Relaxed structures from a DFT study of a free-standing 0.77 nm thick (100) film of NiSi (Pnma); 12 atomic layers, both faces Si-terminated and cut 0.87 Å above the next Ni layer, with 5.4 Cl atoms/nm² adsorbed in an ordered layer on the top face

They can include metastable forms, forms that only their symmetry keeps from distorting, and reference structures, such as a clean host or a free molecule. Many lattices were held, and may come from another functional.

A film (1 Cl, 6 Ni and 6 Si atoms), relaxed in PBEsol:
13
Lattice="3.3378 0 0 0 5.5713 0 0 0 21.9" pbc="T T F"
Si 2.499 5.115 7.546
Ni 2.5 1.74 8.328
Ni 0.83 3.84 8.454
Si 0.831 0.543 9.207
Si 2.5 3.267 9.993
Ni 2.499 1.066 10.884
Ni 0.832 4.585 10.987
Si 0.831 2.35 11.818
Si 2.501 5.153 12.576
Ni 2.5 1.769 13.456
Ni 0.832 3.893 13.548
Si 0.832 0.491 14.351
Cl 2.5 3.335 15.135

A film (1 Cl, 6 Ni and 6 Si atoms), relaxed in PBEsol:
13
Lattice="3.3378 0 0 0 5.5713 0 0 0 21.9" pbc="T T F"
Si 2.436 5.207 7.592
Ni 2.436 1.852 8.402
Ni 0.767 3.922 8.463
Si 0.767 0.661 9.253
Si 2.436 3.437 10.022
Ni 2.436 1.223 10.935
Ni 0.767 4.746 10.998
Si 0.767 2.555 11.861
Si 2.436 5.233 12.631
Ni 2.436 1.927 13.426
Ni 0.767 4.024 13.587
Si 0.767 0.777 14.299
Cl 0.767 4.835 15.815

A film (1 Cl, 6 Ni and 6 Si atoms), relaxed in r2SCAN:
13
Lattice="3.3378 0 0 0 5.5713 0 0 0 21.9" pbc="T T F"
Si 2.436 5.223 7.575
Ni 2.436 1.844 8.408
Ni 0.767 3.943 8.446
Si 0.767 0.643 9.233
Si 2.436 3.426 10.02
Ni 2.436 1.224 10.939
Ni 0.767 4.738 10.987
Si 0.767 2.557 11.855
Si 2.436 5.243 12.642
Ni 2.436 1.906 13.437
Ni 0.767 4.022 13.576
Si 0.767 0.764 14.314
Cl 0.767 4.863 15.853
